Relaxed surfaces of SbIZn2 (I-42d)

Miller indices refer to the conventional cell with roughly a = 6.2 Å, c = 12.6 Å. A slab's termination, or an adsorbate's site, needn't be the most stable one. Unless it was free, the lattice is the bulk crystal's, which may come from another functional.

A (101) slab (6 I, 6 Sb and 12 Zn atoms), relaxed in r2SCAN+rVV10 with the first 10 atoms held:
24
Lattice="6.1989 0 0 -3.0995 7.0324 0 0 0 30.0228" pbc="T T F"
I 0 1.467 11.754
Zn 1.55 6.275 12.704
Sb 3.099 4.3 13.145
Zn 1.834 2.201 13.841
Sb 3.099 0.101 14.536
Zn -1.55 5.159 14.977
I 0 2.934 15.927
Zn 4.365 0.835 16.623
I 3.099 5.767 17.318
Zn 1.55 3.543 18.269
Sb -2.824 6.99 7.044
Zn 4.761 1.624 7.742
Zn 2.223 5.263 8.487
Sb 3.017 2.882 9.029
Zn 1.412 0.867 9.172
I 0.052 5.7 10.314
Zn 4.378 3.481 11.11
Sb 3.139 1.598 18.723
Zn -1.25 6.561 19.446
Sb -0.065 4.376 20.078
Zn 4.645 2.352 20.656
I 0.049 0.198 21.559
Zn 1.918 4.858 21.55
I 3.275 3.129 22.914

A (110) slab (6 I, 6 Sb and 12 Zn atoms), relaxed in r2SCAN+rVV10:
24
Lattice="7.6851 0 0 -2.685 7.2008 0 0 0 25.6397" pbc="T T F"
Sb 6.381 3.449 6.704
I 3.755 0.081 7.433
Zn -1.094 5.735 7.781
Zn 4.273 3.046 8.038
Zn 0.169 2.873 8.712
I 4.966 7.198 9.415
Sb 2.41 3.684 9.626
Zn 2.203 6.234 9.738
I 6.197 3.634 11.589
Zn 3.431 2.591 11.71
Sb 3.766 0.061 11.786
Zn -1.311 6.389 11.949
Zn 2.531 6.389 13.691
Sb 7.609 0.061 13.854
Zn -0.412 2.591 13.93
I 2.354 3.634 14.05
Zn -1.639 6.234 15.902
Sb 6.252 3.684 16.014
I 1.124 7.198 16.225
Zn 4.011 2.873 16.928
Zn 0.431 3.046 17.601
Zn 2.749 5.735 17.859
I 7.598 0.081 18.206
Sb 2.538 3.449 18.935

A (101) slab (12 I, 12 Sb and 24 Zn atoms), relaxed in r2SCAN+rVV10 with the first 22 atoms held:
48
Lattice="7.6851 0 0 -2.685 11.3448 0 0 0 30.9731" pbc="T T F"
I 5.185 4.489 12.009
I 0 10.161 12.009
Zn 1.503 1.341 12.704
Zn 4.003 7.014 12.704
I 6.528 0.51 13.4
I 1.342 6.183 13.4
Zn 5.117 2.826 14.35
Zn -0.068 8.498 14.35
Sb 2.685 2.204 14.791
Sb 5.185 7.876 14.791
Zn 1.274 4.209 15.487
Zn 3.774 9.881 15.487
Sb 6.528 3.897 16.182
Sb 1.342 9.57 16.182
Zn 2.846 0.439 16.623
Zn 5.346 6.112 16.623
I 2.685 5.591 17.573
I -2.5 11.263 17.573
Zn 6.688 2.443 18.269
Zn 1.503 8.116 18.269
I 4.027 1.612 18.964
I -1.158 7.285 18.964
I -1.586 10.73 7.313
I 3.858 5.099 7.951
Zn 3.359 0.044 8.198
Sb -0.095 6.681 8.579
Zn 0.04 1.274 8.922
Zn 2.343 7.021 9.178
Sb 5.202 1.21 9.373
Zn 3.723 3.315 9.856
Zn -1.37 8.273 10.057
Zn -0.009 4.961 10.454
Sb 1.312 2.735 10.565
Sb 3.837 8.491 10.619
Zn 2.647 10.679 11.175
Zn 5.158 9.579 19.83
Zn 2.708 3.923 20.334
Sb 2.702 9.011 20.334
Sb 0.208 3.294 20.354
Zn 6.179 5.038 21.098
Zn 1.373 11.068 21.097
Sb -1.147 10.831 21.644
Zn 2.95 6.937 21.743
Zn -0.197 1.374 21.967
Sb 4.009 4.759 22.373
Zn -0.742 8.647 22.721
I 5.267 0.918 23.2
I 0.286 6.483 23.321

A (102) slab (10 I, 10 Sb and 20 Zn atoms), relaxed in r2SCAN+rVV10 with the first 8 atoms held:
40
Lattice="6.1989 0 0 0 17.6946 0 0 0 23.5308" pbc="T T F"
Zn 1.55 0.239 11.563
Sb 3.099 2.252 11.765
Zn 1.834 4.464 11.765
Sb 3.099 6.676 11.765
I 3.099 11.099 11.765
Zn 1.266 13.311 11.765
I 3.099 15.523 11.765
Zn 1.55 8.689 11.968
Sb 3.314 10.984 6.748
Sb 3.496 6.572 6.973
I 3.196 15.579 7.283
I 3.134 2.246 7.371
Zn 2.325 8.791 7.604
Zn 1.71 12.505 7.911
Zn 2.038 4.83 8.008
Zn 1.889 17.672 8.05
Zn 4.597 11.251 8.943
Zn 4.148 6.867 9.429
Zn 4.905 15.41 9.435
I 0.111 8.837 9.518
I 6.19 4.405 9.63
Sb 6.149 13.192 9.573
Sb 6.123 17.654 9.599
Zn 4.664 2.026 9.77
Zn 4.664 6.901 13.761
I 6.19 4.522 13.901
Sb 6.123 8.968 13.932
I 0.111 0.09 14.013
Sb 6.149 13.431 13.958
Zn 4.148 2.061 14.102
Zn 4.905 11.212 14.096
Zn 4.597 15.371 14.588
Zn 2.038 4.097 15.522
Zn 1.889 8.95 15.481
Zn 1.71 14.117 15.62
Zn 2.325 0.137 15.927
I 3.134 6.682 16.16
I 3.196 11.044 16.248
Sb 3.496 2.356 16.558
Sb 3.314 15.639 16.783

A (211) slab (8 I, 8 Sb and 16 Zn atoms), relaxed in r2SCAN+rVV10 with the first 13 atoms held:
32
Lattice="7.6851 0 0 0.1849 11.6568 0 0 0 24.8964" pbc="T T F"
Zn 6.367 3.423 10.434
I 0.185 10.009 10.525
Zn 5.209 11.071 10.739
Sb 6.528 5.848 11.202
Zn 4.096 6.605 11.292
Sb 5.185 1.688 11.879
Zn 2.753 2.294 12.341
I 4.027 9.184 12.555
Zn 1.367 10.096 13.142
I 2.685 5.024 13.232
Zn 7.709 6.086 13.447
Sb 1.342 0.864 13.909
Zn 6.596 1.621 14
I 6.606 7.556 7.122
I 5.376 3.231 7.852
Zn 4.304 8.458 8.184
Sb 4.413 10.991 8.256
Zn 3.267 4.327 8.749
Sb 2.672 6.731 9.14
Zn 0.138 7.061 9.383
Zn 2.208 11.314 9.374
I 1.398 2.478 9.778
Sb 0.134 8.366 14.589
I 6.416 4.249 15.257
Zn 5.446 8.891 15.46
Zn 2.916 1.52 15.833
I 5.252 0.082 15.946
Zn 2.04 8.18 16.207
Zn 0.885 3.771 16.514
Zn 3.712 5.426 16.834
Sb 4.174 7.862 17.442
Sb 2.891 3.187 17.81
